Relaxed point defects in Sr3Sc2Si3O12 (Ia-3d)

Each is one defect in a periodic cell, named by the atoms that it adds and removes. Nearby atoms may have rearranged, and its site needn't be the most stable one. Unless it was free, the lattice is the bulk crystal's, which may come from another functional.

One interstitial H atom (HO48Sc8Si12Sr12, net moment 0.8 μB), relaxed in r2SCAN with the lattice free:
81
Lattice="6.2907 6.2742 -6.2871 6.2688 6.2974 6.2884 6.2874 -6.2927 6.2652" pbc="T T T"
O 7.482 3.708 -3.715
Sr 7.839 6.253 -3.127
Sc 9.421 9.392 -3.129
O 9.971 5.099 -2.569
Sr 6.422 2.967 -1.592
O 8.891 2.561 -1.177
O 9.982 8.857 -1.176
O 12.015 4.301 -0.557
O 8.238 6.806 -0.576
Sc 0.014 -0.001 0.005
Si 9.439 1.543 0.005
Sr 3.164 1.578 -0.045
Sr 9.427 4.688 -0.002
Sc 6.289 6.28 0.045
Sc 12.535 6.294 0.007
Si 9.411 7.83 -0.016
O 6.817 4.292 0.524
O 12.002 10.609 0.536
O 1.984 -0.538 0.57
O 8.257 0.536 0.563
O 5.702 1.953 0.563
O 10.577 6.819 0.565
O 9.997 2.572 1.171
O 8.837 8.842 1.151
Si 6.263 3.132 1.569
Sr 12.551 3.125 1.57
Si 12.579 9.442 1.551
O 5.718 -0.588 1.978
O 12.025 0.548 1.982
O 13.114 5.703 1.964
O 9.953 -1.187 2.538
O 3.668 1.156 2.571
O 7.441 2.578 2.588
O 5.09 3.705 2.582
O 8.852 5.105 2.565
O 15.149 7.452 2.575
O 11.418 8.876 2.568
Sc 3.166 -3.139 3.13
Si 4.698 -0.007 3.141
Sr 7.834 -0.024 3.137
Si 10.953 -0.004 3.093
Sc 9.411 3.145 3.135
Si 7.827 6.261 3.147
Si 14.144 6.261 3.128
Sc 9.424 9.365 3.081
Sr 10.984 6.292 3.167
O 7.496 -2.595 3.723
O 9.952 1.159 3.691
O 13.731 2.555 3.687
O 11.386 3.691 3.698
O 15.17 5.084 3.674
O 8.824 7.438 3.709
O 11.881 -0.672 4.317
O 5.715 0.57 4.311
O 6.808 5.706 4.322
O 13.142 6.808 4.313
Si 6.3 -3.147 4.718
Si 12.562 3.124 4.709
Sr 6.269 3.15 4.704
H 10.793 -1.671 4.785
O 10.107 -2.341 5.144
O 8.837 3.71 5.113
O 6.857 -4.322 5.738
O 12.003 1.941 5.724
O 13.124 4.292 5.734
O 10.578 5.73 5.714
O 16.878 6.82 5.728
O 8.232 -0.493 5.753
Sr 9.415 1.62 6.278
Si 9.408 4.726 6.286
Sr 15.687 4.7 6.268
Sc 12.535 6.271 6.286
Si 9.369 -1.456 6.409
O 6.844 1.989 6.82
O 10.566 -0.479 6.938
O 8.836 -2.607 7.415
O 9.988 3.704 7.452
Sr 12.574 3.138 7.859
O 13.092 0.542 8.242
Sr 10.98 0.022 9.456
O 11.403 2.587 9.975
